Relaxed structures: F-43m AgI(110) on F-43m BN(110)

1 cell of AgI(110) on 3 of BN(110), with [1-10] along [1-1-2]; the film is strained by −4.0% and −4.0% in the plane and +5.4% along its normal. The learned potential PET-MAD placed the film on the substrate, for up to three pairs of terminations. DFT then relaxed up to 6 Å on each side of the interface, with the rest of the substrate held and the rest of the film rigid, and the same atoms of each slab alone.

The interface (8 Ag, 33 B, 8 I and 33 N atoms), relaxed in r2SCAN+rVV10:
82
Lattice="2.5531 3.6106 0 -5.1061 3.6106 0 0 0 46.08" pbc="T T F"
N -3.83 2.765 6.564
N -1.277 2.765 6.564
N 1.276 2.765 6.564
B -2.554 3.421 6.783
B 0 3.421 6.783
B -2.554 7.031 6.783
N 0 0.923 7.804
B -1.277 1.801 7.787
N -2.553 4.534 7.804
N 0 4.534 7.804
B -3.83 5.412 7.787
B -1.277 5.412 7.787
N -1.277 2.706 9.111
N 1.276 2.706 9.111
B -2.553 3.607 9.128
B 0 3.607 9.128
N -1.277 6.317 9.111
B -2.553 7.217 9.128
N 0 0.903 10.38
B -1.276 1.805 10.38
B 1.277 1.805 10.38
N -2.553 4.513 10.38
N 0 4.513 10.38
B -1.276 5.416 10.38
B 0 0 11.656
N -3.83 2.708 11.656
N -1.276 2.708 11.656
N 1.276 2.708 11.656
B -2.553 3.611 11.656
B 0 3.611 11.656
N 0 0.903 12.933
B -1.276 1.805 12.933
B 1.277 1.805 12.933
N -2.553 4.513 12.933
N 0 4.513 12.933
B -1.276 5.416 12.933
B 0 0 14.209
N -3.83 2.708 14.209
N -1.276 2.708 14.209
N 1.276 2.708 14.209
B -2.553 3.611 14.209
B 0 3.611 14.209
N 0 0.903 15.486
B -1.276 1.805 15.486
B 1.277 1.805 15.486
N -2.553 4.513 15.486
N 0 4.513 15.486
B -1.276 5.416 15.486
B -2.552 3.599 16.744
B 0.002 3.601 16.745
B -2.551 7.212 16.746
N -1.274 2.702 16.758
N 1.279 2.704 16.756
N -1.276 6.313 16.755
N 0.002 0.916 18.067
B -1.274 1.793 18.092
N -2.553 4.525 18.063
N 0.004 4.529 18.063
B -3.828 5.403 18.087
B -1.275 5.403 18.089
B -2.551 3.422 19.094
B 0.004 3.425 19.09
B -2.55 7.036 19.109
N -3.824 2.753 19.307
N -1.273 2.765 19.306
N 1.277 2.756 19.302
I -0.018 1.029 22.172
Ag 0.343 3.546 23.338
Ag -4.631 3.436 24.6
I -1.802 4.25 24.868
I -0.342 0.648 27.183
Ag -0.483 3.456 27.185
Ag -4.313 3.456 29.612
I -1.619 4.258 29.611
I -0.342 0.648 32.038
Ag -0.483 3.456 32.04
Ag -4.313 3.456 34.468
I -1.619 4.258 34.466
I -0.408 0.706 36.83
Ag -0.684 3.606 37.037
Ag -3.524 2.912 38.199
I -1.472 4.169 39.624

The strained slab of F-43m AgI(110) alone (8 Ag and 8 I atoms), relaxed in r2SCAN+rVV10:
16
Lattice="2.5531 3.6106 0 -5.1061 3.6106 0 0 0 30.72" pbc="T T F"
I -0.306 0.554 6.595
Ag 0.302 2.832 8.082
Ag -4.543 3.545 9.134
I -1.727 4.261 9.353
I -0.378 0.587 11.708
Ag -0.519 3.396 11.709
Ag -4.349 3.396 14.137
I -1.655 4.198 14.136
I -0.378 0.587 16.563
Ag -0.519 3.396 16.565
Ag -4.349 3.396 18.992
I -1.655 4.198 18.991
I -0.444 0.646 21.355
Ag -0.72 3.546 21.562
Ag -3.56 2.852 22.724
I -1.508 4.109 24.149
